Relaxed crystal structures

KC4N3 (P-1), relaxed in r2SCAN:
{"group": "P-1", "cell": {"a": 3.853, "b": 8.703, "c": 8.832, "alpha": 75.28, "beta": 87.66, "gamma": 90.46}, "sites": [["K", "2i", 0.2156, 0.3268, 0.1996], ["C", "2i", 0.3402, 0.0323, 0.8007], ["C", "2i", 0.3345, 0.3115, 0.8032], ["C", "2i", 0.4209, 0.192, 0.7297], ["C", "2i", 0.4253, 0.7665, 0.4218], ["N", "2i", 0.2763, 0.8983, 0.8551], ["N", "2i", 0.2643, 0.4142, 0.861], ["N", "2i", 0.2974, 0.7324, 0.5477]]}

AgC4N3 (Ima2), relaxed in r2SCAN:
{"group": "Ima2", "cell": {"a": 7.894, "b": 10.016, "c": 6.323}, "sites": [["Ag", "4b", 0.25, 0.86, 0.63], ["C", "4b", 0.25, 0.1211, 0.0155], ["C", "4b", 0.25, 0.048, 0.2036], ["N", "4b", 0.25, 0.9877, 0.3601], ["C", "8c", 0.4039, 0.1559, 0.922], ["N", "8c", 0.5338, 0.1848, 0.8486]]}

CuC4N3 (Ima2), relaxed in r2SCAN:
{"group": "Ima2", "cell": {"a": 7.744, "b": 10.453, "c": 5.622}, "sites": [["Cu", "4b", 0.25, 0.8686, 0.64], ["C", "4b", 0.25, 0.1131, -0.0029], ["C", "4b", 0.25, 0.0376, 0.2021], ["N", "4b", 0.25, 0.9709, 0.3677], ["C", "8c", 0.4068, 0.1422, 0.8869], ["N", "8c", 0.5398, 0.163, 0.7993]]}

TlC4N3 (P-1), relaxed in r2SCAN:
{"group": "P-1", "cell": {"a": 3.943, "b": 8.816, "c": 8.999, "alpha": 75.81, "beta": 86.77, "gamma": 91.07}, "sites": [["Tl", "2i", 0.2055, 0.3265, 0.2009], ["C", "2i", 0.3306, 0.0279, 0.8097], ["C", "2i", 0.3198, 0.3043, 0.8066], ["C", "2i", 0.4017, 0.1849, 0.7353], ["C", "2i", 0.4486, 0.7767, 0.4144], ["N", "2i", 0.2764, 0.8958, 0.8682], ["N", "2i", 0.2545, 0.4063, 0.8637], ["N", "2i", 0.3253, 0.7446, 0.5392]]}

KC4N3 (R-3c), relaxed in r2SCAN:
{"group": "R-3c", "cell": {"a": 7.673, "c": 15.579}, "sites": [["K", "6b", 0, 0, 0], ["C", "6a", 0, 0, 0.25], ["C", "18e", 0.1822, 0, 0.25], ["N", "18e", 0.3339, 0, 0.25]]}

CuC4N3 (R-3c), relaxed in r2SCAN:
{"group": "R-3c", "cell": {"a": 6.193, "c": 16.339}, "sites": [["Cu", "6b", 0, 0, 0], ["C", "6a", 0, 0, 0.25], ["C", "18e", 0.2241, 0, 0.25], ["N", "18e", 0.4133, 0, 0.25]]}

CoC4N3 (R-3c), relaxed in r2SCAN:
{"group": "R-3c", "cell": {"a": 6.043, "c": 16.387}, "sites": [["Co", "6b", 0, 0, 0], ["C", "6a", 0, 0, 0.25], ["C", "18e", 0.2297, 0, 0.25], ["N", "18e", 0.4244, 0, 0.25]]}

AgC4N3 (R-3c), relaxed in r2SCAN:
{"group": "R-3c", "cell": {"a": 6.646, "c": 16.94}, "sites": [["Ag", "6b", 0, 0, 0], ["C", "6a", 0, 0, 0.25], ["C", "18e", 0.2095, 0, 0.25], ["N", "18e", 0.3853, 0, 0.25]]}
